Computed properties of CaVB4 (P6/mmm)

This crystal was modelled from CaNbB4 (P6/mmm; itself a constructed crystal) by replacing Nb by V.

Method
We optimised the atoms and lattice with plane-wave r2SCAN in our DFT code, keeping the symmetry. For comparison we relaxed it with the hybrid HSE06 (our DFT code).

Computing times, on virtual CPUs of a shared AMD EPYC server
Method | k-points | One run
r2SCAN (our DFT code) | 14×14×5 | 24 s on 1 CPU
r2SCAN-L (VASP) | 14×14×5 | not given
r2SCAN+rVV10 (our DFT code) | 14×14×5 | 13 s on 1 CPU
HSE06 (our DFT code) | 11×11×4 | 29 s on 2 CPUs
RPA@r2SCAN (VASP) | n/a | not given
PBEsol+DMFT (w2dynamics) | 24×24×8 | not given
One run is the wall time to compute the 6-atom cell from scratch, at fixed geometry with those k-points, plus any analysis of its bands, orbitals and charges, which differs between methods. The RPA's time for a cell covers about twenty starts of its program, on the primitive cell and several k-meshes, which count as one run. DMFT's k-points and times are for primitive cells, which can have fewer atoms, and one run covers its bands and all the iterations of its loop.

The plasma energy is the unscreened one, from the bands' slopes on the Fermi surface, which was sampled on a fine grid of its own, and not on the k-mesh. It is not the plasmon's energy, which is shifted by transitions between bands. Among metals that have been measured, Drude fits to optical data mostly come within 10% of such values for simple and noble metals. They are up to about 40% lower for transition metals and their compounds, and lower still for strongly correlated ones. The mean over directions is a root mean square, and can be far from the value in any one direction: here the values in the basal plane and along c differ by a factor of up to 1.6. The resistivity is only the part that phonons cause in a perfect, ordered crystal, by the Boltzmann equation with harmonic phonons and no thermal expansion. In tests, half of 74 compounds measured 1.1 to 2 times r2SCAN's value, or 1.2 to 2.1 times PBEsol's, in part from their defects. A quarter measured more, carbides often several times as much, and a few about a third less than was computed. The mean over directions is the inverse of the mean conductivity, and is near a polycrystal's value. HSE06 tends to make a metal's bands too wide and its moments too large, so a GGA is often nearer to measurement.

Structure
Hexagonal, P6/mmm (No. 191), with a = 3.040 Å, c = 7.225 Å
B 4h (1/3, 2/3, 0.290)
Ca 1a (0, 0, 0)
V 1b (0, 0, 1/2)

Properties
Formation energy (eV/atom): r2SCAN gives −0.521, HSE06 gives −0.476
Volume per atom (Å³): r2SCAN gives 9.64, HSE06 gives 9.53
Resistivity from phonons at 300 K (mean over directions), in μΩ cm: r2SCAN gives 22.7
Drude plasma energy (mean over directions), in eV: r2SCAN gives 4.14

It has no band gap in r2SCAN, and the states at the Fermi level are mainly V d and B p. It has none in HSE06 either. Dynamical mean-field theory (PBEsol+DMFT in w2dynamics; U = 4.9 eV and J = 0.64 eV on V d) describes the paramagnet at 600 K. Such results depend on U and J. The paramagnet is a Fermi liquid. It has a mass enhancement of 1.1 and no large unscreened d moment.

Stability
At 0 K, r2SCAN finds no imaginary vibration in a supercell of 300 atoms. The RPA's numerical error is about 5 meV per atom in a crystal with a clear gap and 15 in one without, or at times three times that, so it doesn't resolve smaller differences. In RPA@r2SCAN (VASP), at the r2SCAN geometry, this crystal's formation energy from the elements is −0.449 eV/atom.